Relaxed structures from a DFT study of star-C4 adsorbed on Co/Si-terminated CoSi(100)

They can include metastable forms and reference structures, such as a clean host or a free molecule. Learned potentials proposed many of the starting structures, and made any amorphous part.

A slab (C4Co48Si48), relaxed in rev-vdW-DF2 with the first 48 atoms held:
100
Lattice="12.4992 0 0 -3.1248 9.3744 0 0 0 22.5" pbc="T T F"
Co 0 2.219 6
Co 6.25 2.219 6
Co 3.125 5.344 6
Co 9.374 5.344 6
Co 0 8.469 6
Co 6.25 8.469 6
Si 0.983 0 6.055
Si 7.232 0 6.055
Si 4.107 3.125 6.055
Si 10.357 3.125 6.055
Si 0.983 6.25 6.055
Si 7.232 6.25 6.055
Si 4.687 0.58 6.874
Si 10.937 0.58 6.874
Co 2.468 1.562 6.929
Co 8.718 1.562 6.929
Si 1.562 3.704 6.874
Si 7.812 3.704 6.874
Co -0.657 4.687 6.929
Co 5.593 4.687 6.929
Si -1.562 6.829 6.874
Si 4.687 6.829 6.874
Co 2.468 7.812 6.929
Co 8.718 7.812 6.929
Co 4.687 2.468 8.21
Co 10.937 2.468 8.21
Co 1.562 5.593 8.21
Co 7.812 5.593 8.21
Co -1.562 8.718 8.21
Co 4.687 8.718 8.21
Si 0.58 1.562 8.264
Si 6.829 1.562 8.264
Si 3.704 4.687 8.264
Si 9.954 4.687 8.264
Si 0.58 7.812 8.264
Si 6.829 7.812 8.264
Co 5.344 0 9.139
Co 11.594 0 9.139
Si 3.125 0.983 9.084
Si 9.374 0.983 9.084
Co 2.219 3.125 9.139
Co 8.469 3.125 9.139
Si 0 4.107 9.084
Si 6.25 4.107 9.084
Co -0.906 6.25 9.139
Co 5.344 6.25 9.139
Si 3.125 7.232 9.084
Si 9.374 7.232 9.084
Co 0.01 2.228 10.44
Co 6.251 2.223 10.42
Co 3.131 5.345 10.422
Co 9.389 5.327 10.414
Co 0.026 8.475 10.415
Co 6.253 8.463 10.414
Si 0.987 0.003 10.471
Si 7.241 0.025 10.502
Si 4.1 3.142 10.486
Si 10.357 3.131 10.522
Si 7.236 6.236 10.489
Si 0.989 6.26 10.475
Si 10.932 0.502 11.297
Si 4.685 0.596 11.294
Co 2.477 1.562 11.307
Si 7.811 3.704 11.312
Co 5.595 4.681 11.301
Si -1.559 6.824 11.277
Si 4.689 6.83 11.297
Co 2.501 7.816 11.297
Co 8.756 7.752 11.273
Co 8.753 1.557 11.362
Si 1.542 3.706 11.355
Co -0.673 4.68 11.363
Co 11.038 2.33 12.632
Co 4.697 2.52 12.613
Co 7.867 5.602 12.616
Co 1.673 5.691 12.589
Co -1.482 8.746 12.576
Co 4.73 8.749 12.634
Si 6.799 1.63 12.787
Si 3.731 4.676 12.847
Si 6.861 7.799 12.807
Si 0.649 7.882 12.811
Si 0.725 1.438 12.855
Si 10.033 4.775 13.078
Co 5.322 6.23 13.414
Co -0.901 6.38 13.414
Co 8.585 9.194 13.371
Co 2.226 9.371 13.407
Si 3.238 0.966 13.505
Co 2.193 3.095 13.521
Co 8.364 3.143 13.483
Si 6.28 4.127 13.497
Si 3.224 7.237 13.479
Si 9.473 7.175 13.477
Si 0.184 4.519 13.62
Si 9.043 0.983 13.711
C 0.008 2.78 14.085
C 10.058 3.286 14.277
C 10.779 0.996 14.405
C 11.172 2.387 14.58

A slab (C4Co48Si48), relaxed in rev-vdW-DF2 with the first 48 atoms held:
100
Lattice="12.4992 0 0 -3.1248 9.3744 0 0 0 22.5" pbc="T T F"
Co 0 2.219 6
Co 6.25 2.219 6
Co 3.125 5.344 6
Co 9.374 5.344 6
Co 0 8.469 6
Co 6.25 8.469 6
Si 0.983 0 6.055
Si 7.232 0 6.055
Si 4.107 3.125 6.055
Si 10.357 3.125 6.055
Si 0.983 6.25 6.055
Si 7.232 6.25 6.055
Si 4.687 0.58 6.874
Si 10.937 0.58 6.874
Co 2.468 1.562 6.929
Co 8.718 1.562 6.929
Si 1.562 3.704 6.874
Si 7.812 3.704 6.874
Co -0.657 4.687 6.929
Co 5.593 4.687 6.929
Si -1.562 6.829 6.874
Si 4.687 6.829 6.874
Co 2.468 7.812 6.929
Co 8.718 7.812 6.929
Co 4.687 2.468 8.21
Co 10.937 2.468 8.21
Co 1.562 5.593 8.21
Co 7.812 5.593 8.21
Co -1.562 8.718 8.21
Co 4.687 8.718 8.21
Si 0.58 1.562 8.264
Si 6.829 1.562 8.264
Si 3.704 4.687 8.264
Si 9.954 4.687 8.264
Si 0.58 7.812 8.264
Si 6.829 7.812 8.264
Co 5.344 0 9.139
Co 11.594 0 9.139
Si 3.125 0.983 9.084
Si 9.374 0.983 9.084
Co 2.219 3.125 9.139
Co 8.469 3.125 9.139
Si 0 4.107 9.084
Si 6.25 4.107 9.084
Co -0.906 6.25 9.139
Co 5.344 6.25 9.139
Si 3.125 7.232 9.084
Si 9.374 7.232 9.084
Co 0.029 2.22 10.422
Co 6.249 2.216 10.415
Co 3.132 5.333 10.435
Co 9.396 5.349 10.417
Co -0.017 8.481 10.404
Co 6.258 8.46 10.416
Si 0.977 0.012 10.535
Si 7.229 0.003 10.489
Si 4.103 3.115 10.488
Si 10.374 3.123 10.475
Si 0.977 6.29 10.517
Si 7.239 6.258 10.482
Si 4.663 0.537 11.323
Si 10.922 0.577 11.27
Co 8.733 1.556 11.273
Si 1.576 3.702 11.33
Si 7.811 3.693 11.281
Co -0.63 4.662 11.307
Co 5.617 4.669 11.295
Si -1.541 6.833 11.304
Si 4.699 6.829 11.288
Co 2.496 7.801 11.3
Co 2.482 1.541 11.387
Co 8.725 7.787 11.364
Co 4.765 2.526 12.598
Co 11.002 2.472 12.614
Co 7.827 5.579 12.593
Co 1.617 5.694 12.625
Co 4.748 8.751 12.601
Co -1.697 8.684 12.746
Si 6.898 1.583 12.814
Si 10.024 4.593 12.782
Si 3.735 4.705 12.777
Si 6.852 7.799 12.807
Si 0.614 1.616 12.982
Co 8.448 3.116 13.411
Co -0.908 6.155 13.411
Co 5.345 6.191 13.405
Co 2.304 9.353 13.407
Co 11.399 0.137 13.461
Si 9.353 1.038 13.512
Co 2.252 3.181 13.464
Si 0.111 4.104 13.482
Si 6.334 4.07 13.476
Si 3.277 7.199 13.475
Si 0.846 7.703 13.516
Si 3.496 1.059 13.622
Si 9.39 6.789 13.592
C 1.817 0.73 14.253
C 9.408 8.41 14.435
C -0.767 7.687 14.456
C -1.709 8.772 14.706
